Relaxed crystal structures

PdAsS (Pmn21), relaxed in r2SCAN:
{"group": "Pmn2_1", "cell": {"a": 3.814, "b": 4.897, "c": 5.932}, "sites": [["Pd", "2a", 0, 0.754, 0], ["As", "2a", 0, 0.9457, 0.3863], ["S", "2a", 0, 0.5715, 0.612]]}

PtSbS (Pca21), relaxed in r2SCAN:
{"group": "Pca2_1", "cell": {"a": 6.13, "b": 6.088, "c": 6.721}, "sites": [["Pt", "4a", 0.0099, 0.2566, 0], ["Sb", "4a", 0.6089, 0.8667, 0.6297], ["S", "4a", 0.3633, 0.6257, 0.4344]]}

IrSbS (Pca21), no spin, relaxed in r2SCAN:
{"group": "Pca2_1", "cell": {"a": 6.079, "b": 6.066, "c": 6.079}, "sites": [["Ir", "4a", -0.0093, 0.2653, 0], ["Sb", "4a", 0.6194, 0.8655, 0.6166], ["S", "4a", 0.382, 0.6266, 0.3795]]}

PtAsS (P-6m2), relaxed in r2SCAN:
{"group": "P-6m2", "cell": {"a": 10.124, "c": 3.748}, "sites": [["Pt", "3j", 0.1647, 0.8353, 0], ["As", "3k", 0.0816, 0.9184, 0.5], ["S", "3k", 0.2435, 0.7565, 0.5]]}

PdAsS (Pca21), relaxed in r2SCAN:
{"group": "Pca2_1", "cell": {"a": 6.002, "b": 5.984, "c": 5.988}, "sites": [["Pd", "4a", 0.001, 0.2508, 0], ["As", "4a", 0.6113, 0.8635, 0.613], ["S", "4a", 0.3937, 0.642, 0.3964]]}
